Relaxed crystal structures

SrCoGe (P4/nmm), relaxed in r2SCAN+rVV10:
{"group": "P4/nmm", "origin": 2, "cell": {"a": 4.044, "c": 8.798}, "sites": [["Sr", "2c", 0.25, 0.25, 0.2998], ["Co", "2a", 0.75, 0.25, 0], ["Ge", "2c", 0.25, 0.25, 0.8602]]}

SrIrSi (P4/nmm), relaxed in r2SCAN+rVV10:
{"group": "P4/nmm", "origin": 2, "cell": {"a": 4.092, "c": 8.527}, "sites": [["Sr", "2c", 0.25, 0.25, 0.3102], ["Ir", "2a", 0.75, 0.25, 0], ["Si", "2c", 0.25, 0.25, 0.8552]]}

SrBiCl (P4/nmm), relaxed in r2SCAN+rVV10:
{"group": "P4/nmm", "origin": 2, "cell": {"a": 4.425, "c": 9.215}, "sites": [["Sr", "2c", 0.25, 0.25, 0.2935], ["Bi", "2a", 0.75, 0.25, 0], ["Cl", "2c", 0.25, 0.25, 0.6142]]}

SrMgSi (P4/nmm), relaxed in LDA:
{"group": "P4/nmm", "origin": 2, "cell": {"a": 4.437, "c": 7.398}, "sites": [["Sr", "2c", 0.25, 0.25, 0.3413], ["Mg", "2a", 0.75, 0.25, 0], ["Si", "2c", 0.25, 0.25, 0.7796]]}

SrNiSi (P4/nmm), relaxed in r2SCAN+rVV10:
{"group": "P4/nmm", "origin": 2, "cell": {"a": 3.973, "c": 8.782}, "sites": [["Sr", "2c", 0.25, 0.25, 0.2993], ["Ni", "2a", 0.75, 0.25, 0], ["Si", "2c", 0.25, 0.25, 0.874]]}

SrRhGe (P4/nmm), relaxed in r2SCAN+rVV10:
{"group": "P4/nmm", "origin": 2, "cell": {"a": 4.143, "c": 8.589}, "sites": [["Sr", "2c", 0.25, 0.25, 0.3074], ["Rh", "2a", 0.75, 0.25, 0], ["Ge", "2c", 0.25, 0.25, 0.8465]]}

SrFeP (P4/nmm), relaxed in r2SCAN+rVV10:
{"group": "P4/nmm", "origin": 2, "cell": {"a": 3.847, "c": 9.161}, "sites": [["Sr", "2c", 0.25, 0.25, 0.2996], ["Fe", "2a", 0.75, 0.25, 0], ["P", "2c", 0.25, 0.25, 0.8617]]}

SrRuSi (P4/nmm), relaxed in LDA:
{"group": "P4/nmm", "origin": 2, "cell": {"a": 4.236, "c": 7.206}, "sites": [["Sr", "2c", 0.25, 0.25, 0.3151], ["Ru", "2a", 0.75, 0.25, 0], ["Si", "2c", 0.25, 0.25, 0.8506]]}
